Relaxed surfaces of Tb2Ir3Ga (R-3m)

Miller indices refer to the conventional cell with roughly a = 5.6 Å, c = 12.2 Å. A slab's termination, or an adsorbate's site, needn't be the most stable one. Unless it was free, the lattice is the bulk crystal's, which may come from another functional.

A (01-12) slab (6 Ga, 18 Ir and 12 Tb atoms), relaxed in RPBE:
36
Lattice="5.2173 0 0 0 11.2293 0 0 0 26.8099" pbc="T T F"
Ga 2.948 8.428 7.726
Ir 0.23 8.429 7.95
Tb 4.613 5.695 8.612
Tb 4.644 11.151 8.604
Ir 1.966 7.001 9.612
Ir 1.974 9.849 9.623
Ir 1.952 1.519 9.715
Ir 1.94 4.077 9.713
Tb 4.663 2.805 10.591
Tb 4.622 8.426 10.575
Ir 3.482 0.009 11.403
Ir 3.477 5.603 11.4
Ga 0.826 0.007 11.511
Ga 0.824 5.61 11.486
Tb 2.199 2.802 12.496
Tb 2.186 8.427 12.486
Ir 4.929 1.417 13.408
Ir 4.944 4.211 13.405
Ir 4.959 7.005 13.402
Ir 4.944 9.826 13.405
Tb 2.472 5.62 14.314
Tb 2.485 11.224 14.324
Ga 3.847 2.812 15.324
Ga 3.845 8.415 15.299
Ir 1.194 2.819 15.41
Ir 1.19 8.413 15.407
Tb 0.008 5.617 16.219
Tb 0.049 11.226 16.235
Ir 2.732 4.345 17.097
Ir 2.719 6.903 17.095
Ir 2.705 1.421 17.198
Ir 2.697 9.803 17.187
Tb 0.058 2.727 18.198
Tb 0.027 8.5 18.206
Ir 4.442 11.222 18.86
Ga 1.724 11.223 19.084

A (01-12) slab with CO added as an adsorbate (1 C, 12 Ga, 36 Ir, 1 O and 24 Tb atoms), relaxed in RPBE with the first 40 atoms held:
74
Lattice="10.4345 0 0 0 11.2293 0 0 0 26.8099" pbc="T T F"
Ga 2.948 8.428 6.476
Ga 8.165 8.428 6.476
Ir 0.23 8.429 6.7
Ir 5.447 8.429 6.7
Tb 4.613 5.695 7.362
Tb 9.83 5.695 7.362
Tb 4.644 11.151 7.354
Tb 9.861 11.151 7.354
Ir 1.966 7.001 8.362
Ir 7.183 7.001 8.362
Ir 1.974 9.849 8.373
Ir 7.192 9.849 8.373
Ir 1.952 1.519 8.465
Ir 7.169 1.519 8.465
Ir 1.94 4.077 8.463
Ir 7.157 4.077 8.463
Tb 4.663 2.805 9.341
Tb 9.88 2.805 9.341
Tb 4.622 8.426 9.325
Tb 9.839 8.426 9.325
Ir 3.477 5.603 10.15
Ir 8.694 5.603 10.15
Ir 3.482 0.009 10.153
Ir 8.699 0.009 10.153
Ga 0.824 5.61 10.236
Ga 6.041 5.61 10.236
Ga 0.826 0.007 10.261
Ga 6.043 0.007 10.261
Tb 2.199 2.802 11.246
Tb 7.416 2.802 11.246
Tb 2.186 8.427 11.236
Tb 7.404 8.427 11.236
Ir 4.929 1.417 12.158
Ir 10.147 1.417 12.158
Ir 4.944 4.211 12.155
Ir 10.161 4.211 12.155
Ir 4.959 7.005 12.152
Ir 10.176 7.005 12.152
Ir 4.944 9.826 12.155
Ir 10.161 9.826 12.155
Tb 7.699 0.006 13.077
Tb 2.519 5.615 13.055
Tb 7.7 5.616 13.067
Tb 2.456 11.219 13.085
Ga 3.819 8.416 14.045
Ga 9.044 8.408 14.037
Ir 1.186 2.798 14.141
Ga 3.838 2.799 14.084
Ga 9.056 2.814 14.072
Ir 6.375 8.515 14.106
Ir 6.405 2.785 14.17
Ir 1.166 8.385 14.171
Tb 5.243 0.006 15.009
Tb 0.068 5.566 14.951
Tb 5.291 5.609 14.994
Tb 0.016 11.185 15.034
Ir 2.752 4.332 15.842
Ir 2.755 6.88 15.822
Ir 7.843 7.041 15.924
Ir 2.673 9.778 15.947
Ir 2.669 1.394 15.958
Ir 7.923 1.491 16.007
Ir 8.038 4.207 16.037
Ir 7.877 9.767 15.953
Tb 0.221 2.724 17.008
Tb 5.179 2.705 16.997
C 8.861 5.741 16.975
Tb 0.057 8.355 17.017
Tb 5.152 8.508 16.989
O 9.972 5.949 17.628
Ir 4.412 11.215 17.639
Ir 9.626 11.196 17.624
Ga 1.688 11.169 17.844
Ga 6.919 11.227 17.827

A (01-12) slab with CO added as an adsorbate (1 C, 12 Ga, 36 Ir, 1 O and 24 Tb atoms), relaxed in RPBE with the first 40 atoms held:
74
Lattice="10.4345 0 0 0 11.2293 0 0 0 26.8099" pbc="T T F"
Ga 2.948 8.428 6.476
Ga 8.165 8.428 6.476
Ir 0.23 8.429 6.7
Ir 5.447 8.429 6.7
Tb 4.613 5.695 7.362
Tb 9.83 5.695 7.362
Tb 4.644 11.151 7.354
Tb 9.861 11.151 7.354
Ir 1.966 7.001 8.362
Ir 7.183 7.001 8.362
Ir 1.974 9.849 8.373
Ir 7.192 9.849 8.373
Ir 1.952 1.519 8.465
Ir 7.169 1.519 8.465
Ir 1.94 4.077 8.463
Ir 7.157 4.077 8.463
Tb 4.663 2.805 9.341
Tb 9.88 2.805 9.341
Tb 4.622 8.426 9.325
Tb 9.839 8.426 9.325
Ir 3.477 5.603 10.15
Ir 8.694 5.603 10.15
Ir 3.482 0.009 10.153
Ir 8.699 0.009 10.153
Ga 0.824 5.61 10.236
Ga 6.041 5.61 10.236
Ga 0.826 0.007 10.261
Ga 6.043 0.007 10.261
Tb 2.199 2.802 11.246
Tb 7.416 2.802 11.246
Tb 2.186 8.427 11.236
Tb 7.404 8.427 11.236
Ir 4.929 1.417 12.158
Ir 10.147 1.417 12.158
Ir 4.944 4.211 12.155
Ir 10.161 4.211 12.155
Ir 4.959 7.005 12.152
Ir 10.176 7.005 12.152
Ir 4.944 9.826 12.155
Ir 10.161 9.826 12.155
Tb 7.673 0 13.086
Tb 2.482 5.62 13.068
Tb 7.738 5.621 13.056
Tb 2.483 11.211 13.078
Ga 3.835 8.416 14.048
Ir 1.162 2.705 14.111
Ga 3.829 2.823 14.062
Ga 9.037 2.81 14.068
Ir 6.401 8.429 14.136
Ga 9.053 8.429 14.058
Ir 6.384 2.843 14.177
Ir 1.182 8.439 14.166
Tb 5.234 0.037 15.035
Tb 0.075 5.619 14.996
Tb 5.286 5.671 14.951
Tb 0.025 11.213 15.009
Ir 7.988 4.367 15.824
Ir 7.959 6.918 15.84
Ir 2.624 4.193 15.928
Ir 7.879 9.826 15.95
Ir 7.894 1.446 15.962
Ir 2.664 1.459 15.965
Ir 2.814 7.025 16.024
Ir 2.707 9.742 15.989
Tb 10.385 2.718 16.984
Tb 5.3 2.869 17.011
C 3.644 5.5 16.973
Tb 5.397 8.503 17.015
Tb 10.369 8.519 17.002
Ir 4.408 0.017 17.626
O 4.759 5.288 17.621
Ir 9.629 11.223 17.639
Ga 6.904 0.051 17.845
Ga 1.701 11.222 17.826
